Relaxed structures: HfTaNi6

One point defect at a time was put into HfTaNi6: Ni vacancy (site 1 of 2); Ni vacancy (site 2 of 2). The perfect cell has 24 atoms. Its lattice was held, and the atoms relaxed.

HfTaNi6 (P-6m2), relaxed in r2SCAN:
{"group": "P-6m2", "cell": {"a": 5.156, "c": 4.261}, "sites": [["Hf", "1a", 0, 0, 0], ["Ni", "3j", 0.5047, 0.0094, 0], ["Ni", "3k", 0.3508, 0.1754, 0.5], ["Ta", "1d", "1/3", "2/3", 0.5]]}

HfTaNi6 (P-6m2), relaxed in r2SCAN+rVV10:
{"group": "P-6m2", "cell": {"a": 5.139, "c": 4.246}, "sites": [["Hf", "1a", 0, 0, 0], ["Ni", "3j", 0.5048, 0.0096, 0], ["Ni", "3k", 0.3507, 0.1753, 0.5], ["Ta", "1d", "1/3", "2/3", 0.5]]}

A neutral Ni vacancy (site 1 of 2) in HfTaNi6 (P-6m2), 24-atom cell, relaxed in r2SCAN:
23
Lattice="5.1559 0 4.2606 -2.578 4.4651 4.2606 -2.578 -4.4651 4.2606" pbc="T T T"
Ni -1.309 2.21 4.236
Hf -2.499 -4.361 4.261
Hf -0.051 -0.12 4.261
Ni 2.587 0.028 4.285
Ni 1.303 2.173 4.275
Ni -2.581 2.907 6.337
Ni -1.23 -3.683 6.445
Ni 1.221 -3.675 6.398
Ni -0.025 -1.586 6.416
Ta -2.577 -1.487 6.363
Ta 2.577 -1.49 6.419
Ni -3.795 0.814 6.366
Ni -1.363 0.78 6.383
Ni 1.345 0.781 6.371
Ni 3.816 0.773 6.391
Ni 2.574 2.91 6.411
Ta -0.008 2.981 6.391
Ni 1.223 -2.246 8.537
Ni -2.553 0.042 8.513
Hf 0.007 -0.004 8.521
Ni 2.557 0.064 8.505
Ni -1.313 2.19 8.53
Ni 1.348 2.25 8.506

A neutral Ni vacancy (site 1 of 2) in HfTaNi6 (P-6m2), 24-atom cell, relaxed in PBEsol:
23
Lattice="5.1372 0 4.2504 -2.5686 4.4489 4.2504 -2.5686 -4.4489 4.2504" pbc="T T T"
Ni -1.302 2.205 4.226
Hf -2.492 -4.342 4.251
Hf -0.054 -0.12 4.25
Ni 2.576 0.025 4.275
Ni 1.296 2.166 4.264
Ta -2.564 -1.484 6.347
Ni -2.57 2.899 6.322
Ni -1.227 -3.673 6.429
Ni 1.22 -3.664 6.384
Ni -0.021 -1.577 6.4
Ta 2.572 -1.486 6.405
Ni -3.782 0.807 6.351
Ni -1.354 0.776 6.367
Ni 1.336 0.775 6.355
Ni 3.803 0.77 6.376
Ni 2.565 2.905 6.396
Ta -0.006 2.969 6.376
Ni 1.218 -2.236 8.516
Ni -2.545 0.042 8.492
Hf 0.005 -0.003 8.501
Ni 2.546 0.063 8.485
Ni -1.309 2.183 8.51
Ni 1.341 2.244 8.487

A neutral Ni vacancy (site 1 of 2) in HfTaNi6 (P-6m2), 24-atom cell, relaxed in r2SCAN+rVV10:
23
Lattice="5.139 0 4.2463 -2.5695 4.4505 4.2463 -2.5695 -4.4505 4.2463" pbc="T T T"
Hf -2.491 -4.345 4.247
Hf -0.052 -0.121 4.246
Ni -1.305 2.203 4.222
Ni 2.578 0.028 4.271
Ni 1.299 2.166 4.261
Ta -2.567 -1.484 6.339
Ni -3.782 0.811 6.345
Ni 1.339 0.778 6.349
Ni -2.572 2.897 6.316
Ni -1.225 -3.671 6.423
Ni 1.218 -3.664 6.377
Ni -0.024 -1.581 6.394
Ta 2.571 -1.486 6.4
Ni -1.357 0.777 6.362
Ni 3.803 0.771 6.37
Ni 2.566 2.902 6.39
Ta -0.007 2.971 6.37
Ni 1.218 -2.239 8.508
Ni -2.546 0.045 8.484
Hf 0.006 -0.004 8.493
Ni 2.548 0.065 8.477
Ni -1.312 2.182 8.502
Ni 1.343 2.243 8.478

A neutral Ni vacancy (site 2 of 2) in HfTaNi6 (P-6m2), 24-atom cell, relaxed in r2SCAN:
23
Lattice="5.1559 0 4.2606 -2.578 4.4651 4.2606 -2.578 -4.4651 4.2606" pbc="T T T"
Ni -1.253 -2.259 4.256
Hf 0.001 -0.001 4.261
Ni 2.571 0.049 4.28
Ni -1.327 2.216 4.265
Ni -1.201 -3.686 6.366
Ni 0.013 -1.582 6.416
Ta -2.576 -1.489 6.391
Ta 2.536 -1.53 6.388
Ni 3.8 0.733 6.385
Ni -3.72 0.807 6.375
Ni -1.312 0.808 6.397
Ni 1.328 0.763 6.431
Ni 2.597 2.818 6.406
Ni -2.574 2.933 6.351
Ta 0.015 3.033 6.394
Ni -1.248 -2.25 8.525
Ni 1.247 -2.247 8.537
Ni -2.587 0.044 8.505
Ni 2.573 0.041 8.516
Ni -1.335 2.215 8.502
Ni 1.301 2.225 8.521
Hf -0.04 0.017 8.624
Hf -0.035 0.026 12.679

A neutral Ni vacancy (site 2 of 2) in HfTaNi6 (P-6m2), 24-atom cell, relaxed in PBEsol:
23
Lattice="5.1372 0 4.2504 -2.5686 4.4489 4.2504 -2.5686 -4.4489 4.2504" pbc="T T T"
Ni -1.25 -2.25 4.245
Hf 0.001 0 4.25
Ni 2.56 0.047 4.271
Ni -1.319 2.211 4.256
Ni -1.199 -3.673 6.35
Ni -2.564 2.928 6.335
Ni 0.013 -1.574 6.402
Ta -2.565 -1.485 6.376
Ta 2.529 -1.528 6.372
Ni 3.788 0.728 6.369
Ni -3.708 0.801 6.36
Ni -1.305 0.804 6.382
Ni 1.319 0.757 6.416
Ni 2.589 2.811 6.391
Ta 0.019 3.022 6.379
Ni -1.245 -2.242 8.506
Ni 1.243 -2.237 8.517
Ni -2.579 0.042 8.484
Ni 2.563 0.037 8.495
Ni -1.329 2.208 8.48
Ni 1.297 2.217 8.501
Hf -0.042 0.018 8.606
Hf -0.037 0.027 12.646

A neutral Ni vacancy (site 2 of 2) in HfTaNi6 (P-6m2), 24-atom cell, relaxed in r2SCAN+rVV10:
23
Lattice="5.139 0 4.2463 -2.5695 4.4505 4.2463 -2.5695 -4.4505 4.2463" pbc="T T T"
Ni -1.248 -2.252 4.242
Hf 0.001 -0.001 4.246
Ni 2.562 0.05 4.266
Ni -1.323 2.209 4.252
Ni -1.197 -3.674 6.344
Ni -2.566 2.925 6.329
Ni 0.014 -1.577 6.395
Ta -2.567 -1.485 6.37
Ta 2.527 -1.528 6.366
Ni 3.788 0.73 6.363
Ni -3.708 0.804 6.354
Ni -1.308 0.805 6.376
Ni 1.323 0.759 6.41
Ni 2.588 2.809 6.385
Ta 0.017 3.026 6.373
Ni -1.244 -2.244 8.497
Ni 1.241 -2.24 8.507
Ni -2.578 0.045 8.478
Ni 2.564 0.041 8.487
Ni -1.332 2.207 8.473
Ni 1.299 2.217 8.493
Hf -0.041 0.018 8.597
Hf -0.036 0.027 12.634
